Relaxed surfaces of AgSbTe (P21/c)

Miller indices refer to the conventional cell with roughly a = 8.7 Å, b = 4.4 Å, c = 8.7 Å, beta = 91.5°. A slab's termination, or an adsorbate's site, needn't be the most stable one. Unless it was free, the lattice is the bulk crystal's, which may come from another functional.

A (100) slab (8 Ag, 8 Sb and 8 Te atoms), relaxed in r2SCAN+rVV10:
24
Lattice="4.4278 0 0 0 8.6824 0 0 0 29.1987" pbc="T T F"
Te 2.698 2.768 7.308
Te 3.944 7.109 7.308
Ag 1.56 0.254 7.456
Ag 0.654 4.595 7.456
Sb 3.239 2.956 10.092
Sb 3.402 7.297 10.092
Sb 1.023 1.083 10.295
Sb 1.191 5.424 10.295
Te 0.454 1.163 13.091
Te 1.76 5.504 13.091
Ag 3.864 3.726 13.334
Ag 2.778 8.067 13.334
Ag 1.65 0.616 15.865
Ag 0.564 4.957 15.865
Te 2.668 3.178 16.107
Te 3.974 7.52 16.107
Sb 3.237 3.258 18.904
Sb 3.405 7.6 18.904
Sb 1.026 1.386 19.107
Sb 1.188 5.727 19.107
Ag 3.774 4.087 21.743
Ag 2.868 8.429 21.743
Te 0.484 1.573 21.89
Te 1.73 5.914 21.89

A (001) slab (8 Ag, 8 Sb and 8 Te atoms), relaxed in r2SCAN+rVV10:
24
Lattice="4.4278 0 0 0 8.6765 0 0 0 30.576" pbc="T T F"
Te 2.171 1.887 7.312
Sb 3.036 4.582 7.476
Ag 4.237 0.669 8.46
Sb 0.856 4.469 9.357
Te 0.552 7.221 9.978
Ag 1.881 1.455 10.196
Ag 2.807 7.534 11.659
Te 4.064 1.553 12.027
Sb 3.327 4.33 12.077
Sb 1.107 4.324 13.98
Te 1.732 7.105 14.19
Ag 0.561 1.167 14.629
Ag 3.867 7.309 15.947
Te 2.696 1.371 16.386
Sb 3.32 4.152 16.596
Sb 1.101 4.146 18.499
Te 0.364 6.923 18.549
Ag 1.621 0.942 18.917
Ag 2.546 7.021 20.38
Te 3.875 1.255 20.597
Sb 3.572 4.007 21.219
Ag 0.191 7.807 22.116
Sb 1.392 3.894 23.1
Te 2.256 6.589 23.264

A (10-2) slab (12 Ag, 12 Sb and 12 Te atoms), relaxed in r2SCAN+rVV10 with the first 12 atoms held:
36
Lattice="4.4278 0 0 0 19.2237 0 0 0 24.4558" pbc="T T F"
Ag 2.821 4.623 11.118
Ag 3.82 14.235 11.118
Sb 1.058 8.111 11.38
Sb 1.156 17.723 11.38
Te 3.932 1.881 11.813
Te 2.71 11.493 11.813
Te 0.496 5.6 12.643
Te 1.718 15.211 12.643
Sb 3.272 8.981 13.076
Sb 3.37 18.593 13.076
Ag 1.606 2.858 13.338
Ag 0.608 12.47 13.338
Sb 1.112 6.562 7.207
Sb 1.102 16.174 7.207
Te 2.55 0.339 7.551
Te 4.092 9.951 7.551
Ag 3.801 2.653 8.298
Ag 2.841 12.264 8.298
Te 1.566 4.211 8.674
Te 0.647 13.823 8.674
Sb 3.321 7.562 8.807
Sb 3.32 17.174 8.807
Ag 0.999 0.908 9.703
Ag 1.215 10.52 9.703
Ag 3.429 6.573 14.752
Ag 3.213 16.184 14.752
Sb 1.107 9.53 15.649
Sb 1.106 19.142 15.649
Te 2.861 3.27 15.781
Te 3.78 12.882 15.781
Ag 0.627 4.828 16.158
Ag 1.587 14.44 16.158
Te 1.878 7.142 16.905
Te 0.336 16.753 16.905
Sb 3.316 0.919 17.249
Sb 3.326 10.531 17.249
